Relaxed structures: R-3m LiCoO2(10-14) on Pm-3m SrTiO3(100)

2 cells of LiCoO2(10-14) on 2 of SrTiO3(100), with [20-2-1] along [011]; the film is strained by −1.6% and −2.2% in the plane and +1.7% along its normal. The learned potential PET-MAD placed the film on the substrate, for up to three pairs of terminations. DFT then relaxed up to 6 Å on each side of the interface, with the rest of the substrate held and the rest of the film rigid, and the same atoms of each slab alone.

The interface (18 Co, 18 Li, 66 O, 10 Sr and 10 Ti atoms), relaxed in r2SCAN+rVV10:
122
Lattice="3.902 3.902 0 -3.902 3.902 0 0 0 50.4" pbc="T T F"
O 1.948 1.948 7.296
O 1.948 5.85 7.296
Sr -3.898 3.904 7.504
Sr 0.004 3.904 7.504
O -0.001 1.949 9.242
Ti -1.95 1.952 9.196
Ti 1.952 1.952 9.196
O -1.952 3.9 9.241
O 1.95 3.9 9.241
O -0.001 5.851 9.242
O 1.95 1.949 11.207
Sr -3.9 3.903 11.25
Sr 0.002 3.903 11.25
O 1.95 5.851 11.207
Ti -1.951 1.951 13.142
O 0 1.951 13.142
Ti 1.951 1.951 13.142
O -1.951 3.902 13.142
O 1.951 3.902 13.142
O 0 5.853 13.142
Sr 0 0 15.093
O -1.951 1.951 15.093
O 1.951 1.951 15.093
Sr 0 3.902 15.093
Ti -1.951 1.951 17.044
O 0 1.951 17.044
Ti 1.951 1.951 17.044
O -1.951 3.902 17.044
O 1.951 3.902 17.044
O 0 5.853 17.044
Sr 0 0 18.995
O -1.951 1.951 18.995
O 1.951 1.951 18.995
Sr 0 3.902 18.995
O 0.001 1.876 20.912
Ti -1.953 1.977 20.924
Ti 1.938 1.967 20.94
O -1.88 3.892 20.912
O 1.892 3.897 20.973
O 0.008 5.909 20.972
Sr 0.01 0.025 22.942
O -1.89 2.006 22.901
O -2.007 5.788 22.879
Sr -0.011 3.909 22.95
O 1.959 3.902 24.73
O 0.004 5.857 24.73
Ti 1.991 2.009 24.792
Ti 1.925 5.845 24.776
O -0.002 1.945 24.863
O -1.953 3.897 24.863
Co 0.011 1.964 26.819
Co -1.933 3.907 26.819
O -1.996 5.803 26.779
O -1.902 1.995 26.869
O -0.069 3.827 26.892
Li 1.899 3.879 26.871
Li -0.021 5.794 26.869
O -3.842 3.956 26.971
O -0.045 1.9 28.728
O -1.997 3.853 28.728
Co -3.877 3.922 28.85
Li 0.019 3.916 28.83
Co -1.933 1.964 28.852
Li -1.928 5.871 28.858
O 2.035 3.978 28.97
O 0.081 5.933 28.97
O 1.937 5.834 30.743
O -0.015 7.784 30.785
Li 0.047 1.985 30.874
Li -1.912 3.944 30.874
Co 1.994 3.94 30.876
Co 0.042 5.892 30.876
O 0.099 3.997 30.982
O -1.849 5.95 30.983
O 1.951 3.899 32.791
O 0 5.85 32.791
Li -1.893 2.003 32.894
Li -3.844 3.954 32.894
Co 0.057 3.954 32.895
Co -1.894 5.905 32.895
O 0.116 2.058 32.999
O -1.835 4.009 32.999
O 0.012 3.911 34.812
O -1.939 5.862 34.812
Co 0.069 2.015 34.916
Co -1.882 3.966 34.916
Li 2.021 3.966 34.915
Li 0.07 5.917 34.915
O -1.823 2.07 35.02
O -3.774 4.021 35.02
O 0.024 1.972 36.833
O -1.927 3.924 36.833
Co -1.87 2.027 36.937
Co -3.821 3.978 36.937
Li 0.082 3.978 36.937
Li -1.869 5.929 36.937
O 2.091 4.033 37.041
O 0.14 5.984 37.041
O -1.915 1.984 38.855
O -3.866 3.936 38.855
Li 0.094 2.039 38.958
Li -1.857 3.99 38.958
Co 2.044 3.99 38.958
Co 0.093 5.941 38.958
O 0.152 4.045 39.063
O -1.799 5.996 39.063
O 2.004 3.948 40.868
O 0.053 5.899 40.868
Li -1.865 2.031 41.042
Li -3.816 3.982 41.042
Co 0.119 4.014 40.993
Co -1.832 5.965 40.993
O 0.187 2.131 41.131
O -1.764 4.082 41.131
O 0.077 3.972 42.92
O -1.874 5.923 42.92
Co 0.115 2.062 42.962
Co -1.836 4.013 42.962
O -1.735 2.161 43.091
O -3.686 4.112 43.091
Li 2.12 4.062 43.096
Li 0.169 6.013 43.096

The strained slab of R-3m LiCoO2(10-14) alone (18 Co, 18 Li and 36 O atoms), relaxed in r2SCAN+rVV10:
72
Lattice="3.902 3.902 0 -3.902 3.902 0 0 0 30.24" pbc="T T F"
O -0.055 3.842 6.957
Li 1.945 3.891 6.987
O -2.006 5.793 6.957
Li -0.006 5.842 6.986
O -1.863 2.034 7.134
Co 0.05 1.996 7.085
Co -1.901 3.947 7.085
O -3.814 3.985 7.134
O -0.029 1.917 8.924
O -1.98 3.868 8.924
Co -1.912 1.985 9.048
Co -3.863 3.936 9.048
Li 0.062 3.959 8.998
Li -1.889 5.91 8.998
O 2.054 4 9.17
O 0.103 5.951 9.17
O 1.952 5.85 10.973
O 0.001 7.801 10.973
Li 0.057 2.003 11.107
Li -1.894 3.954 11.108
Co 2.009 3.955 11.077
Co 0.058 5.907 11.077
O 0.116 4.013 11.183
O -1.835 5.964 11.183
O 1.967 3.916 12.994
O 0.016 5.867 12.994
Li -1.877 2.02 13.098
Li -3.828 3.971 13.098
Co 0.074 3.97 13.098
Co -1.877 5.921 13.098
O 0.132 2.074 13.203
O -1.819 4.025 13.203
O 0.028 3.928 15.015
O -1.923 5.879 15.015
Co 0.086 2.031 15.119
Co -1.865 3.982 15.119
Li 2.037 3.983 15.119
Li 0.086 5.934 15.119
O -1.807 2.086 15.224
O -3.758 4.037 15.224
O 0.04 1.989 17.037
O -1.911 3.94 17.037
Co -1.853 2.043 17.14
Co -3.804 3.994 17.14
Li 0.098 3.995 17.14
Li -1.853 5.946 17.14
O 2.107 4.049 17.245
O 0.156 6 17.245
O -1.899 2.001 19.058
O -3.85 3.952 19.058
Li 0.11 2.056 19.161
Li -1.841 4.007 19.161
Co 2.061 4.006 19.162
Co 0.11 5.957 19.162
O 0.168 4.061 19.266
O -1.783 6.012 19.266
O 2.02 3.965 21.071
O 0.069 5.916 21.071
Li -1.849 2.048 21.246
Li -3.8 3.999 21.246
Co 0.135 4.031 21.197
Co -1.816 5.982 21.197
O 0.203 2.148 21.334
O -1.748 4.099 21.334
O 0.093 3.989 23.124
O -1.858 5.939 23.124
Co 0.132 2.079 23.165
Co -1.819 4.03 23.165
O -1.718 2.178 23.295
O -3.669 4.129 23.295
Li 2.137 4.079 23.299
Li 0.186 6.029 23.299

The interface (18 Co, 18 Li, 66 O, 10 Sr and 10 Ti atoms), relaxed in r2SCAN+rVV10:
122
Lattice="3.902 3.902 0 -3.902 3.902 0 0 0 50.4" pbc="T T F"
O 0.046 1.979 7.165
O -1.913 3.936 7.159
O 1.989 3.936 7.159
O 0.046 5.881 7.165
Ti 1.89 1.905 7.253
Ti 1.89 5.807 7.253
Sr -0.035 3.886 8.993
Sr 3.867 3.886 8.993
O -1.932 1.957 9.093
O -1.932 5.859 9.093
O 0.022 1.952 11.043
O -1.923 3.902 11.044
O 1.979 3.902 11.044
O 0.022 5.854 11.043
Ti 1.908 1.948 11.061
Ti 1.908 5.85 11.061
Sr 0 0 12.983
O -1.951 1.951 12.983
O 1.951 1.951 12.983
Sr 0 3.902 12.983
Ti -1.951 1.951 14.934
O 0 1.951 14.934
Ti 1.951 1.951 14.934
O -1.951 3.902 14.934
O 1.951 3.902 14.934
O 0 5.853 14.934
Sr 0 0 16.885
O -1.951 1.951 16.885
O 1.951 1.951 16.885
Sr 0 3.902 16.885
Ti -1.951 1.951 18.836
O 0 1.951 18.836
Ti 1.951 1.951 18.836
O -1.951 3.902 18.836
O 1.951 3.902 18.836
O 0 5.853 18.836
Sr -0.005 3.898 20.728
O 1.974 1.976 20.793
Sr 3.89 3.893 20.756
O 1.935 5.836 20.764
O 0.013 1.935 22.68
O -1.934 3.915 22.674
Ti 1.918 1.926 22.759
O 1.937 3.893 22.769
Ti 1.93 5.841 22.771
O -0.009 5.871 22.77
Sr -0.039 3.873 24.401
O -1.863 2.038 24.61
Sr 3.853 3.868 24.586
O -2.012 5.79 24.778
Li -1.916 1.986 26.532
O 1.931 3.874 26.816
O -0.025 5.83 26.816
Co -1.915 5.886 26.806
O 0.091 2.06 27.051
O -1.839 3.99 27.052
Co 0.1 3.998 27.1
Li -0.023 7.776 27.302
O -1.942 5.86 28.791
O -0.017 3.883 28.908
Co 0.065 2.013 28.977
Co -1.886 3.965 28.977
Li 2.012 3.974 28.958
Li 0.074 5.911 28.958
O -1.827 2.073 29.129
O -3.778 4.024 29.124
O 0.033 1.977 30.906
O -1.924 3.933 30.906
Co -1.863 2.037 31.017
Co -3.817 3.986 31.024
Li -1.866 5.936 31.005
Li 0.08 3.98 31.071
O 2.094 4.043 31.126
O 0.143 5.994 31.126
O 0.041 0.042 32.936
O -1.91 1.993 32.936
Li 0.1 2.048 33.04
Li -1.851 3.999 33.04
Co 2.05 3.999 33.04
Co 0.099 5.95 33.04
O 0.157 4.054 33.145
O -1.794 6.005 33.145
O 2.004 3.956 34.958
O 0.053 5.907 34.958
Li -1.839 2.06 35.061
Li -3.79 4.011 35.061
Co 0.111 4.011 35.061
Co -1.84 5.962 35.061
O 0.169 2.115 35.166
O -1.782 4.066 35.166
O 2.016 2.018 36.979
O 0.065 3.969 36.979
Co 0.123 2.072 37.083
Co -1.828 4.023 37.083
Li 2.075 4.023 37.082
Li 0.124 5.974 37.082
O -1.77 2.127 37.187
O -3.721 4.078 37.187
O 0.077 2.03 39
O -1.874 3.98 39
Co -1.816 2.084 39.104
Co -3.767 4.035 39.104
Li 0.136 4.035 39.103
Li -1.815 5.986 39.103
O 2.144 4.09 39.208
O 0.193 6.041 39.208
O -1.857 2.042 41.013
O -3.807 3.993 41.013
Co 2.111 4.059 41.139
Co 0.16 6.01 41.139
Li 0.128 2.076 41.188
Li -1.823 4.027 41.188
O 0.228 4.128 41.276
O -1.723 6.078 41.276
Co 2.108 2.107 43.107
O 2.069 4.017 43.066
Co 0.157 4.058 43.107
O 0.119 5.968 43.066
Li -1.74 2.156 43.241
O 0.258 2.206 43.237
Li -3.691 4.107 43.241
O -1.693 4.157 43.237
